Relaxed structures from a DFT study of an adlayer of atomic C on Ni/Si-terminated NiSi(111)

They can include metastable forms and reference structures, such as a clean host or a free molecule. Learned potentials proposed many of the starting structures, and made any amorphous part.

A slab (CNi42Si48), relaxed in rev-vdW-DF2 with the first 51 atoms held:
91
Lattice="12.2077 0 0 -3.6401 9.4845 0 0 0 22.5" pbc="T T F"
Si 10.925 0.632 6
Si 5.643 3.794 6
Si 0.36 6.955 6
Ni 10.224 2.833 6.214
Ni 4.942 5.995 6.214
Ni -0.341 9.156 6.214
Si 5.426 0.475 6.349
Si 0.144 3.637 6.349
Si 7.069 6.798 6.349
Si 1.746 1.488 6.425
Si 8.671 4.65 6.425
Si 3.389 7.811 6.425
Ni 3.874 2.291 6.56
Ni -1.409 5.453 6.56
Ni 5.516 8.614 6.56
Si 8.455 1.331 6.774
Si 3.172 4.492 6.774
Si -2.11 7.654 6.774
Ni 6.365 2.25 7.511
Ni 1.083 5.412 7.511
Ni 8.008 8.573 7.511
Ni -0.119 1.743 7.78
Ni 6.806 4.905 7.78
Ni 1.523 8.066 7.78
Si 9.998 2.662 8.517
Si 4.716 5.824 8.517
Si -0.567 8.985 8.517
Ni 2.372 1.702 8.731
Ni 9.297 4.863 8.731
Ni 4.015 8.025 8.731
Si 6.102 0.357 8.942
Si 4.499 2.505 8.866
Si 0.82 3.518 8.942
Si -0.783 5.667 8.866
Si 7.745 6.68 8.942
Si 6.142 8.828 8.866
Ni 8.229 1.16 9.077
Ni 2.947 4.321 9.077
Ni -2.336 7.483 9.077
Si 0.603 0.2 9.291
Si 7.528 3.361 9.291
Si 2.246 6.522 9.291
Ni 10.721 1.119 10.028
Ni 5.438 4.28 10.028
Ni 0.156 7.441 10.028
Ni 4.236 0.612 10.297
Ni -1.046 3.773 10.297
Ni 5.879 6.934 10.297
Si 2.147 1.531 11.033
Si 9.072 4.692 11.033
Si 3.789 7.854 11.033
Ni 1.457 3.722 11.229
Ni 8.365 6.874 11.237
Ni 6.71 0.552 11.284
Si 8.861 1.351 11.412
Si 3.591 4.5 11.438
Si -1.708 7.655 11.413
Si 5.169 2.373 11.48
Si -0.09 5.525 11.493
Si 6.831 8.688 11.467
Ni 0.374 0.003 11.585
Ni 7.308 3.158 11.571
Ni 2.044 6.329 11.589
Si -0.306 2.23 11.786
Si 6.612 5.382 11.805
Si 1.295 8.534 11.808
Ni 9.786 3.149 12.545
Ni 4.514 6.312 12.518
Ni -0.835 9.457 12.541
Ni 4.948 8.905 12.774
Ni 3.325 2.596 12.882
Ni -1.968 5.757 12.854
Si 1.284 3.383 13.62
Si 8.18 6.597 13.623
Si 6.562 0.104 13.659
Ni 5.789 2.425 13.708
Ni 0.496 5.679 13.738
Ni 7.307 8.8 13.738
Si 0.895 0.003 13.944
Si 7.884 3.281 13.906
Si 9.516 1.263 14.007
Ni -0.489 1.843 13.975
Si 4.22 4.403 14.035
Ni 6.397 5.085 14.021
Si 2.663 6.357 14.025
Ni 1.021 8.155 13.984
Si -1.138 7.534 14.059
Si 4.173 0.872 14.245
Si -1.042 4.061 14.234
C 3.886 7.815 14.177
Si 5.697 7.291 14.459

A slab (C4Ni42Si48), relaxed in rev-vdW-DF2 with the first 51 atoms held:
94
Lattice="12.2077 0 0 -3.6401 9.4845 0 0 0 22.5" pbc="T T F"
Si 10.925 0.632 6
Si 5.643 3.794 6
Si 0.36 6.955 6
Ni 10.224 2.833 6.214
Ni 4.942 5.995 6.214
Ni -0.341 9.156 6.214
Si 5.426 0.475 6.349
Si 0.144 3.637 6.349
Si 7.069 6.798 6.349
Si 1.746 1.488 6.425
Si 8.671 4.65 6.425
Si 3.389 7.811 6.425
Ni 3.874 2.291 6.56
Ni -1.409 5.453 6.56
Ni 5.516 8.614 6.56
Si 8.455 1.331 6.774
Si 3.172 4.492 6.774
Si -2.11 7.654 6.774
Ni 6.365 2.25 7.511
Ni 1.083 5.412 7.511
Ni 8.008 8.573 7.511
Ni -0.119 1.743 7.78
Ni 6.806 4.905 7.78
Ni 1.523 8.066 7.78
Si 9.998 2.662 8.517
Si 4.716 5.824 8.517
Si -0.567 8.985 8.517
Ni 2.372 1.702 8.731
Ni 9.297 4.863 8.731
Ni 4.015 8.025 8.731
Si 6.102 0.357 8.942
Si 4.499 2.505 8.866
Si 0.82 3.518 8.942
Si -0.783 5.667 8.866
Si 7.745 6.68 8.942
Si 6.142 8.828 8.866
Ni 8.229 1.16 9.077
Ni 2.947 4.321 9.077
Ni -2.336 7.483 9.077
Si 0.603 0.2 9.291
Si 7.528 3.361 9.291
Si 2.246 6.522 9.291
Ni 10.721 1.119 10.028
Ni 5.438 4.28 10.028
Ni 0.156 7.441 10.028
Ni 4.236 0.612 10.297
Ni -1.046 3.773 10.297
Ni 5.879 6.934 10.297
Si 2.147 1.531 11.033
Si 9.072 4.692 11.033
Si 3.789 7.854 11.033
Ni 6.711 0.575 11.275
Ni 8.34 6.876 11.265
Si 8.865 1.307 11.421
Si 5.197 2.388 11.387
Ni 1.396 3.74 11.357
Si 3.558 4.492 11.371
Si -1.735 7.615 11.407
Si -0.114 5.535 11.468
Si 6.824 8.689 11.495
Ni 7.335 3.139 11.579
Ni 2.045 6.297 11.57
Ni -3.24 9.465 11.597
Si -0.284 2.196 11.727
Si 6.638 5.373 11.76
Si 1.386 8.536 11.798
Ni 4.512 6.28 12.422
Ni -0.717 9.374 12.434
Ni 9.81 3.106 12.49
Ni 3.383 2.631 12.674
Ni -1.964 5.708 12.915
Ni 4.985 8.96 12.904
Ni 5.786 2.311 13.634
Si 6.584 0.174 13.696
Ni 0.557 5.446 13.729
Si 8.181 6.479 13.677
Ni 7.459 8.688 13.799
Ni -0.33 1.716 13.854
Si -0.82 7.341 13.886
Si 1.004 0.012 14.015
Si 9.705 1.142 13.999
Si 1.307 3.265 13.961
Si 7.726 3.396 13.961
Ni 6.274 5.054 13.963
Si 2.609 6.396 13.962
Ni 1.261 8.141 14.012
Si -1.264 3.907 14.315
Si 5.638 7.253 14.25
Si 4.326 3.933 14.434
Si 3.833 1.196 14.453
C 4.348 5.834 14.468
C -0.859 9.116 14.506
C 9.354 2.879 14.609
C 2.909 2.822 14.786

A slab (C4Ni42Si48), relaxed in rev-vdW-DF2 with the first 51 atoms held:
94
Lattice="12.2077 0 0 -3.6401 9.4845 0 0 0 22.5" pbc="T T F"
Si 10.925 0.632 6
Si 5.643 3.794 6
Si 0.36 6.955 6
Ni 10.224 2.833 6.214
Ni 4.942 5.995 6.214
Ni -0.341 9.156 6.214
Si 5.426 0.475 6.349
Si 0.144 3.637 6.349
Si 7.069 6.798 6.349
Si 1.746 1.488 6.425
Si 8.671 4.65 6.425
Si 3.389 7.811 6.425
Ni 3.874 2.291 6.56
Ni -1.409 5.453 6.56
Ni 5.516 8.614 6.56
Si 8.455 1.331 6.774
Si 3.172 4.492 6.774
Si -2.11 7.654 6.774
Ni 6.365 2.25 7.511
Ni 1.083 5.412 7.511
Ni 8.008 8.573 7.511
Ni -0.119 1.743 7.78
Ni 6.806 4.905 7.78
Ni 1.523 8.066 7.78
Si 9.998 2.662 8.517
Si 4.716 5.824 8.517
Si -0.567 8.985 8.517
Ni 2.372 1.702 8.731
Ni 9.297 4.863 8.731
Ni 4.015 8.025 8.731
Si 6.102 0.357 8.942
Si 4.499 2.505 8.866
Si 0.82 3.518 8.942
Si -0.783 5.667 8.866
Si 7.745 6.68 8.942
Si 6.142 8.828 8.866
Ni 8.229 1.16 9.077
Ni 2.947 4.321 9.077
Ni -2.336 7.483 9.077
Si 0.603 0.2 9.291
Si 7.528 3.361 9.291
Si 2.246 6.522 9.291
Ni 10.721 1.119 10.028
Ni 5.438 4.28 10.028
Ni 0.156 7.441 10.028
Ni 4.236 0.612 10.297
Ni -1.046 3.773 10.297
Ni 5.879 6.934 10.297
Si 2.147 1.531 11.033
Si 9.072 4.692 11.033
Si 3.789 7.854 11.033
Ni 6.714 0.557 11.287
Ni 8.318 6.89 11.346
Si 8.875 1.321 11.446
Si 5.185 2.383 11.419
Ni 1.36 3.729 11.387
Si 3.542 4.475 11.36
Si -0.081 5.565 11.371
Si -1.74 7.673 11.362
Si 6.814 8.707 11.483
Ni 7.33 3.135 11.589
Ni 2.063 6.305 11.554
Ni -3.264 9.466 11.592
Si -0.337 2.191 11.848
Si 6.651 5.356 11.784
Si 1.331 8.538 11.796
Ni 4.523 6.224 12.431
Ni -0.78 9.409 12.44
Ni 9.806 3.118 12.593
Ni -1.905 5.8 12.639
Ni 3.339 2.647 12.667
Ni 4.961 8.854 12.843
Ni 0.548 5.555 13.585
Si 6.532 0.102 13.657
Ni 5.727 2.261 13.664
Ni 7.378 8.614 13.776
Ni 6.545 4.745 13.909
Si 2.52 6.581 13.893
Si 0.837 0.15 13.969
Si 9.538 1.12 14.004
Si 7.881 2.926 13.956
Si 1.246 3.37 13.974
Si 8.182 6.404 13.954
Ni 1.016 8.243 14.011
Ni -0.548 1.938 14.072
Si 5.649 7.057 14.244
Si -1.36 4.358 14.343
Si -0.965 7.176 14.418
C -1.024 9.114 14.436
Si 3.719 1.199 14.453
Si 4.346 4.051 14.453
C 4.147 5.932 14.522
C 2.895 2.906 14.707
C 9.844 5.993 14.705

A slab (C4Ni42Si48), relaxed in rev-vdW-DF2 with the first 51 atoms held:
94
Lattice="12.2077 0 0 -3.6401 9.4845 0 0 0 22.5" pbc="T T F"
Si 10.925 0.632 6
Si 5.643 3.794 6
Si 0.36 6.955 6
Ni 10.224 2.833 6.214
Ni 4.942 5.995 6.214
Ni -0.341 9.156 6.214
Si 5.426 0.475 6.349
Si 0.144 3.637 6.349
Si 7.069 6.798 6.349
Si 1.746 1.488 6.425
Si 8.671 4.65 6.425
Si 3.389 7.811 6.425
Ni 3.874 2.291 6.56
Ni -1.409 5.453 6.56
Ni 5.516 8.614 6.56
Si 8.455 1.331 6.774
Si 3.172 4.492 6.774
Si -2.11 7.654 6.774
Ni 6.365 2.25 7.511
Ni 1.083 5.412 7.511
Ni 8.008 8.573 7.511
Ni -0.119 1.743 7.78
Ni 6.806 4.905 7.78
Ni 1.523 8.066 7.78
Si 9.998 2.662 8.517
Si 4.716 5.824 8.517
Si -0.567 8.985 8.517
Ni 2.372 1.702 8.731
Ni 9.297 4.863 8.731
Ni 4.015 8.025 8.731
Si 6.102 0.357 8.942
Si 4.499 2.505 8.866
Si 0.82 3.518 8.942
Si -0.783 5.667 8.866
Si 7.745 6.68 8.942
Si 6.142 8.828 8.866
Ni 8.229 1.16 9.077
Ni 2.947 4.321 9.077
Ni -2.336 7.483 9.077
Si 0.603 0.2 9.291
Si 7.528 3.361 9.291
Si 2.246 6.522 9.291
Ni 10.721 1.119 10.028
Ni 5.438 4.28 10.028
Ni 0.156 7.441 10.028
Ni 4.236 0.612 10.297
Ni -1.046 3.773 10.297
Ni 5.879 6.934 10.297
Si 2.147 1.531 11.033
Si 9.072 4.692 11.033
Si 3.789 7.854 11.033
Ni 6.681 0.568 11.334
Ni 1.408 3.74 11.348
Ni 8.339 6.867 11.291
Si 8.843 1.317 11.37
Si 5.205 2.404 11.357
Si -1.717 7.643 11.415
Si 6.863 8.708 11.403
Si 3.6 4.541 11.462
Si -0.13 5.527 11.477
Ni 2.039 6.277 11.538
Ni 0.428 0.001 11.552
Ni 7.327 3.136 11.595
Si -0.289 2.215 11.758
Si 1.376 8.497 11.804
Si 6.552 5.384 11.863
Ni -0.713 9.415 12.421
Ni 9.785 3.071 12.455
Ni 3.378 2.559 12.611
Ni 5.012 8.931 12.658
Ni -1.991 5.832 12.904
Ni 4.288 6.275 12.862
Ni 5.726 2.076 13.604
Ni 7.546 8.736 13.587
Ni 0.379 5.423 13.739
Si 8.153 6.534 13.703
Si 2.183 6.846 13.838
Si 1.022 0.122 13.894
Ni -0.429 1.741 13.901
Si 1.216 3.28 13.861
Si -0.651 7.455 13.924
Si 6.881 0.192 14.038
Si 7.541 3.397 13.97
Si 4.301 4.132 14.049
Ni 1.179 8.941 14.032
Ni 6.266 5.254 14.106
Si -1.421 3.964 14.297
Si 5.666 7.546 14.353
Si 9.721 1.069 14.521
C 9.232 2.884 14.517
C -0.901 9.214 14.538
Si 3.688 1.391 14.588
C 2.874 3.049 14.643
C 4.841 9.209 14.8

A slab (C4Ni42Si48), relaxed in rev-vdW-DF2 with the first 51 atoms held:
94
Lattice="12.2077 0 0 -3.6401 9.4845 0 0 0 22.5" pbc="T T F"
Si 10.925 0.632 6
Si 5.643 3.794 6
Si 0.36 6.955 6
Ni 10.224 2.833 6.214
Ni 4.942 5.995 6.214
Ni -0.341 9.156 6.214
Si 5.426 0.475 6.349
Si 0.144 3.637 6.349
Si 7.069 6.798 6.349
Si 1.746 1.488 6.425
Si 8.671 4.65 6.425
Si 3.389 7.811 6.425
Ni 3.874 2.291 6.56
Ni -1.409 5.453 6.56
Ni 5.516 8.614 6.56
Si 8.455 1.331 6.774
Si 3.172 4.492 6.774
Si -2.11 7.654 6.774
Ni 6.365 2.25 7.511
Ni 1.083 5.412 7.511
Ni 8.008 8.573 7.511
Ni -0.119 1.743 7.78
Ni 6.806 4.905 7.78
Ni 1.523 8.066 7.78
Si 9.998 2.662 8.517
Si 4.716 5.824 8.517
Si -0.567 8.985 8.517
Ni 2.372 1.702 8.731
Ni 9.297 4.863 8.731
Ni 4.015 8.025 8.731
Si 6.102 0.357 8.942
Si 4.499 2.505 8.866
Si 0.82 3.518 8.942
Si -0.783 5.667 8.866
Si 7.745 6.68 8.942
Si 6.142 8.828 8.866
Ni 8.229 1.16 9.077
Ni 2.947 4.321 9.077
Ni -2.336 7.483 9.077
Si 0.603 0.2 9.291
Si 7.528 3.361 9.291
Si 2.246 6.522 9.291
Ni 10.721 1.119 10.028
Ni 5.438 4.28 10.028
Ni 0.156 7.441 10.028
Ni 4.236 0.612 10.297
Ni -1.046 3.773 10.297
Ni 5.879 6.934 10.297
Si 2.147 1.531 11.033
Si 9.072 4.692 11.033
Si 3.789 7.854 11.033
Ni 6.683 0.573 11.283
Ni 1.423 3.715 11.283
Si -0.05 5.55 11.307
Si 8.87 1.348 11.438
Si 3.574 4.509 11.427
Ni 8.347 6.902 11.403
Si -1.68 7.704 11.417
Si 6.849 8.73 11.391
Si 5.155 2.375 11.5
Ni 7.329 3.14 11.535
Ni 2.053 6.343 11.545
Ni -3.214 9.475 11.557
Si 6.611 5.354 11.809
Si 1.324 8.567 11.816
Si -0.353 2.209 11.859
Ni 4.499 6.277 12.536
Ni -1.874 5.715 12.576
Ni 4.984 8.892 12.63
Ni 9.692 3.082 12.749
Ni -0.871 9.464 12.734
Ni 3.275 2.655 12.936
Ni 0.519 5.559 13.491
Ni 7.518 8.64 13.576
Ni 5.775 2.59 13.737
Si 1.215 3.405 13.688
Si 6.529 0.332 13.836
Si 0.824 0.43 13.841
Si 7.814 3.461 13.889
Si 8.342 6.478 13.92
Si 2.377 6.621 13.877
Si 4.308 4.375 14.018
Ni 6.435 5.224 14.045
Ni 1.027 8.344 14.029
Si 9.601 0.945 14.061
Ni -0.643 2.083 14.129
Si -0.953 7.318 14.075
Si 4.166 1.041 14.358
Si -1.323 4.439 14.394
C 3.948 6.109 14.635
Si 5.078 7.578 14.643
C 4.511 9.362 14.618
C -2.241 6.113 14.666
C 6.82 7.13 14.659

A slab (C6Ni42Si48), relaxed in rev-vdW-DF2 with the first 51 atoms held:
96
Lattice="12.2077 0 0 -3.6401 9.4845 0 0 0 22.5" pbc="T T F"
Si 10.925 0.632 6
Si 5.643 3.794 6
Si 0.36 6.955 6
Ni 10.224 2.833 6.214
Ni 4.942 5.995 6.214
Ni -0.341 9.156 6.214
Si 5.426 0.475 6.349
Si 0.144 3.637 6.349
Si 7.069 6.798 6.349
Si 1.746 1.488 6.425
Si 8.671 4.65 6.425
Si 3.389 7.811 6.425
Ni 3.874 2.291 6.56
Ni -1.409 5.453 6.56
Ni 5.516 8.614 6.56
Si 8.455 1.331 6.774
Si 3.172 4.492 6.774
Si -2.11 7.654 6.774
Ni 6.365 2.25 7.511
Ni 1.083 5.412 7.511
Ni 8.008 8.573 7.511
Ni -0.119 1.743 7.78
Ni 6.806 4.905 7.78
Ni 1.523 8.066 7.78
Si 9.998 2.662 8.517
Si 4.716 5.824 8.517
Si -0.567 8.985 8.517
Ni 2.372 1.702 8.731
Ni 9.297 4.863 8.731
Ni 4.015 8.025 8.731
Si 6.102 0.357 8.942
Si 4.499 2.505 8.866
Si 0.82 3.518 8.942
Si -0.783 5.667 8.866
Si 7.745 6.68 8.942
Si 6.142 8.828 8.866
Ni 8.229 1.16 9.077
Ni 2.947 4.321 9.077
Ni -2.336 7.483 9.077
Si 0.603 0.2 9.291
Si 7.528 3.361 9.291
Si 2.246 6.522 9.291
Ni 10.721 1.119 10.028
Ni 5.438 4.28 10.028
Ni 0.156 7.441 10.028
Ni 4.236 0.612 10.297
Ni -1.046 3.773 10.297
Ni 5.879 6.934 10.297
Si 2.147 1.531 11.033
Si 9.072 4.692 11.033
Si 3.789 7.854 11.033
Ni 6.661 0.569 11.332
Ni 1.383 3.734 11.349
Si 8.818 1.288 11.375
Si 5.154 2.405 11.42
Si 3.55 4.53 11.391
Si -0.14 5.532 11.439
Ni 8.348 6.869 11.359
Si -1.705 7.645 11.408
Si 6.835 8.703 11.431
Ni 7.307 3.144 11.594
Ni 1.994 6.303 11.572
Ni -3.223 9.441 11.566
Si -0.261 2.184 11.75
Si 6.559 5.362 11.803
Si 1.371 8.507 11.8
Ni 9.842 3.052 12.374
Ni -0.738 9.43 12.433
Ni 4.458 6.244 12.542
Ni 3.331 2.686 12.693
Ni 5.014 8.946 12.739
Ni -1.967 5.807 12.881
Ni 7.555 8.525 13.624
Ni 5.765 2.233 13.676
Ni 0.328 5.436 13.705
Si 8.256 6.204 13.762
Si 0.955 0.177 13.86
Si 7.88 3.104 13.914
Si 1.192 3.332 13.912
Si -0.646 7.496 13.948
Si 6.846 0.333 14.036
Ni -0.549 1.788 13.954
Ni 6.43 4.83 13.981
Si 2.022 6.85 13.966
Ni 1.177 9.016 13.994
Si -1.367 4.024 14.262
Si 9.738 0.662 14.426
C 9.647 2.573 14.408
Si 4.194 4.393 14.417
C 3.651 6.189 14.521
C 6.736 6.836 14.495
C -0.961 9.265 14.518
Si 3.675 1.432 14.626
C 2.851 3.087 14.697
Si 5.021 7.381 14.654
C 4.653 9.157 14.919

A slab (C6Ni42Si48), relaxed in rev-vdW-DF2 with the first 51 atoms held:
96
Lattice="12.2077 0 0 -3.6401 9.4845 0 0 0 22.5" pbc="T T F"
Si 10.925 0.632 6
Si 5.643 3.794 6
Si 0.36 6.955 6
Ni 10.224 2.833 6.214
Ni 4.942 5.995 6.214
Ni -0.341 9.156 6.214
Si 5.426 0.475 6.349
Si 0.144 3.637 6.349
Si 7.069 6.798 6.349
Si 1.746 1.488 6.425
Si 8.671 4.65 6.425
Si 3.389 7.811 6.425
Ni 3.874 2.291 6.56
Ni -1.409 5.453 6.56
Ni 5.516 8.614 6.56
Si 8.455 1.331 6.774
Si 3.172 4.492 6.774
Si -2.11 7.654 6.774
Ni 6.365 2.25 7.511
Ni 1.083 5.412 7.511
Ni 8.008 8.573 7.511
Ni -0.119 1.743 7.78
Ni 6.806 4.905 7.78
Ni 1.523 8.066 7.78
Si 9.998 2.662 8.517
Si 4.716 5.824 8.517
Si -0.567 8.985 8.517
Ni 2.372 1.702 8.731
Ni 9.297 4.863 8.731
Ni 4.015 8.025 8.731
Si 6.102 0.357 8.942
Si 4.499 2.505 8.866
Si 0.82 3.518 8.942
Si -0.783 5.667 8.866
Si 7.745 6.68 8.942
Si 6.142 8.828 8.866
Ni 8.229 1.16 9.077
Ni 2.947 4.321 9.077
Ni -2.336 7.483 9.077
Si 0.603 0.2 9.291
Si 7.528 3.361 9.291
Si 2.246 6.522 9.291
Ni 10.721 1.119 10.028
Ni 5.438 4.28 10.028
Ni 0.156 7.441 10.028
Ni 4.236 0.612 10.297
Ni -1.046 3.773 10.297
Ni 5.879 6.934 10.297
Si 2.147 1.531 11.033
Si 9.072 4.692 11.033
Si 3.789 7.854 11.033
Ni 6.66 0.566 11.385
Si 8.836 1.321 11.379
Si 5.179 2.39 11.409
Ni 1.377 3.727 11.384
Si 3.554 4.482 11.379
Si -0.103 5.551 11.409
Ni 8.302 6.889 11.386
Si -1.729 7.643 11.38
Si 6.822 8.713 11.408
Ni 7.322 3.118 11.569
Ni 2.04 6.279 11.569
Ni -3.242 9.441 11.57
Si -0.285 2.187 11.818
Si 6.64 5.349 11.819
Si 1.358 8.511 11.818
Ni 9.827 3.075 12.441
Ni 4.545 6.236 12.441
Ni -0.738 9.398 12.441
Ni 3.361 2.629 12.685
Ni -1.921 5.789 12.685
Ni 5.003 8.951 12.684
Ni 5.767 2.244 13.665
Ni 0.485 5.406 13.665
Ni 7.41 8.566 13.665
Si 0.886 0.059 13.898
Si 7.809 3.223 13.896
Si 2.527 6.385 13.897
Si 6.474 0.1 13.997
Ni -0.558 1.751 14.002
Si 1.191 3.261 13.997
Ni 6.367 4.913 14.004
Si 8.116 6.422 14
Ni 1.084 8.076 14.003
Si 9.589 0.814 14.417
C 9.57 2.743 14.444
Si 4.306 3.977 14.422
C 4.287 5.906 14.445
Si -0.975 7.136 14.422
C -0.993 9.064 14.445
Si 3.733 1.164 14.477
Si -1.549 4.325 14.477
Si 5.376 7.487 14.477
C 2.854 2.848 14.732
C 9.78 6.009 14.734
C 4.498 9.172 14.732

A slab (C6Ni42Si48), relaxed in rev-vdW-DF2 with the first 51 atoms held:
96
Lattice="12.2077 0 0 -3.6401 9.4845 0 0 0 22.5" pbc="T T F"
Si 10.925 0.632 6
Si 5.643 3.794 6
Si 0.36 6.955 6
Ni 10.224 2.833 6.214
Ni 4.942 5.995 6.214
Ni -0.341 9.156 6.214
Si 5.426 0.475 6.349
Si 0.144 3.637 6.349
Si 7.069 6.798 6.349
Si 1.746 1.488 6.425
Si 8.671 4.65 6.425
Si 3.389 7.811 6.425
Ni 3.874 2.291 6.56
Ni -1.409 5.453 6.56
Ni 5.516 8.614 6.56
Si 8.455 1.331 6.774
Si 3.172 4.492 6.774
Si -2.11 7.654 6.774
Ni 6.365 2.25 7.511
Ni 1.083 5.412 7.511
Ni 8.008 8.573 7.511
Ni -0.119 1.743 7.78
Ni 6.806 4.905 7.78
Ni 1.523 8.066 7.78
Si 9.998 2.662 8.517
Si 4.716 5.824 8.517
Si -0.567 8.985 8.517
Ni 2.372 1.702 8.731
Ni 9.297 4.863 8.731
Ni 4.015 8.025 8.731
Si 6.102 0.357 8.942
Si 4.499 2.505 8.866
Si 0.82 3.518 8.942
Si -0.783 5.667 8.866
Si 7.745 6.68 8.942
Si 6.142 8.828 8.866
Ni 8.229 1.16 9.077
Ni 2.947 4.321 9.077
Ni -2.336 7.483 9.077
Si 0.603 0.2 9.291
Si 7.528 3.361 9.291
Si 2.246 6.522 9.291
Ni 10.721 1.119 10.028
Ni 5.438 4.28 10.028
Ni 0.156 7.441 10.028
Ni 4.236 0.612 10.297
Ni -1.046 3.773 10.297
Ni 5.879 6.934 10.297
Si 2.147 1.531 11.033
Si 9.072 4.692 11.033
Si 3.789 7.854 11.033
Ni 6.66 0.559 11.292
Ni 1.427 3.713 11.341
Si -0.089 5.556 11.346
Si 8.831 1.338 11.395
Si 3.577 4.512 11.427
Ni 8.335 6.903 11.351
Si -1.684 7.674 11.426
Si 6.806 8.727 11.441
Si 5.142 2.369 11.48
Ni 7.292 3.148 11.539
Ni -3.227 9.443 11.546
Ni 2.033 6.319 11.556
Si -0.331 2.177 11.825
Si 6.619 5.373 11.769
Si 1.308 8.556 11.828
Ni 9.785 3.106 12.442
Ni -1.913 5.734 12.63
Ni 4.514 6.276 12.552
Ni 4.956 9.006 12.731
Ni -0.854 9.44 12.703
Ni 3.334 2.627 12.949
Ni 0.515 5.416 13.522
Ni 5.773 2.536 13.734
Ni 7.441 8.742 13.671
Si 0.855 0.283 13.849
Si 1.369 3.221 13.752
Si 7.816 3.335 13.847
Si 2.314 6.611 13.848
Si 6.514 0.307 13.918
Si 8.314 6.543 13.865
Si 4.364 4.383 14.023
Ni 6.512 5.152 13.974
Ni -0.645 1.99 14.097
Si -0.958 7.258 14.09
Ni 0.994 8.337 14.052
Si 9.543 0.88 14.429
Si 4.158 1.026 14.413
C 9.461 2.782 14.515
Si 10.485 4.344 14.597
C 3.848 6.071 14.628
C 6.747 7.082 14.608
C 0.018 3.895 14.705
C -2.316 6.114 14.694
Si 5.003 7.506 14.678
C 4.437 9.278 14.782

A slab (C8Ni42Si48), relaxed in rev-vdW-DF2 with the first 51 atoms held:
98
Lattice="12.2077 0 0 -3.6401 9.4845 0 0 0 22.5" pbc="T T F"
Si 10.925 0.632 6
Si 5.643 3.794 6
Si 0.36 6.955 6
Ni 10.224 2.833 6.214
Ni 4.942 5.995 6.214
Ni -0.341 9.156 6.214
Si 5.426 0.475 6.349
Si 0.144 3.637 6.349
Si 7.069 6.798 6.349
Si 1.746 1.488 6.425
Si 8.671 4.65 6.425
Si 3.389 7.811 6.425
Ni 3.874 2.291 6.56
Ni -1.409 5.453 6.56
Ni 5.516 8.614 6.56
Si 8.455 1.331 6.774
Si 3.172 4.492 6.774
Si -2.11 7.654 6.774
Ni 6.365 2.25 7.511
Ni 1.083 5.412 7.511
Ni 8.008 8.573 7.511
Ni -0.119 1.743 7.78
Ni 6.806 4.905 7.78
Ni 1.523 8.066 7.78
Si 9.998 2.662 8.517
Si 4.716 5.824 8.517
Si -0.567 8.985 8.517
Ni 2.372 1.702 8.731
Ni 9.297 4.863 8.731
Ni 4.015 8.025 8.731
Si 6.102 0.357 8.942
Si 4.499 2.505 8.866
Si 0.82 3.518 8.942
Si -0.783 5.667 8.866
Si 7.745 6.68 8.942
Si 6.142 8.828 8.866
Ni 8.229 1.16 9.077
Ni 2.947 4.321 9.077
Ni -2.336 7.483 9.077
Si 0.603 0.2 9.291
Si 7.528 3.361 9.291
Si 2.246 6.522 9.291
Ni 10.721 1.119 10.028
Ni 5.438 4.28 10.028
Ni 0.156 7.441 10.028
Ni 4.236 0.612 10.297
Ni -1.046 3.773 10.297
Ni 5.879 6.934 10.297
Si 2.147 1.531 11.033
Si 9.072 4.692 11.033
Si 3.789 7.854 11.033
Ni 6.656 0.571 11.339
Si 5.157 2.407 11.333
Si 8.85 1.334 11.409
Ni 1.391 3.712 11.406
Si 3.575 4.518 11.399
Si -0.12 5.55 11.398
Ni 8.298 6.871 11.391
Si -1.74 7.639 11.386
Ni 7.305 3.113 11.546
Ni 2.023 6.269 11.545
Si 6.802 8.713 11.469
Ni -3.247 9.461 11.574
Si -0.343 2.186 11.798
Si 1.388 8.505 11.807
Si 6.594 5.345 11.853
Ni -0.693 9.401 12.389
Ni 9.784 3.072 12.544
Ni 4.484 6.293 12.489
Ni 3.362 2.654 12.686
Ni -1.922 5.791 12.71
Ni 4.967 9.008 12.735
Ni 5.63 2.154 13.523
Ni 0.509 5.314 13.597
Ni 7.508 8.764 13.71
Si 1.033 0.124 13.847
Si 2.41 6.458 13.827
Si 7.386 3.403 13.877
Si 8.267 6.548 13.934
Si 6.463 0.153 13.989
Ni -0.461 1.774 14.001
Si 1.367 3.153 13.97
Ni 1.032 8.194 14.034
Ni 6.248 5.338 14.104
Si 9.517 1.068 14.432
Si 4.316 4.056 14.397
Si -0.929 7.058 14.398
C -0.909 9.007 14.405
Si 3.775 1.131 14.464
C 8.993 2.887 14.535
C -0.282 3.715 14.527
C 4.057 5.954 14.539
Si 10.216 4.242 14.67
C 6.794 7.231 14.707
Si 5.037 7.543 14.669
C 4.471 9.303 14.739
C 2.968 2.821 14.824
C 9.795 6.031 14.808
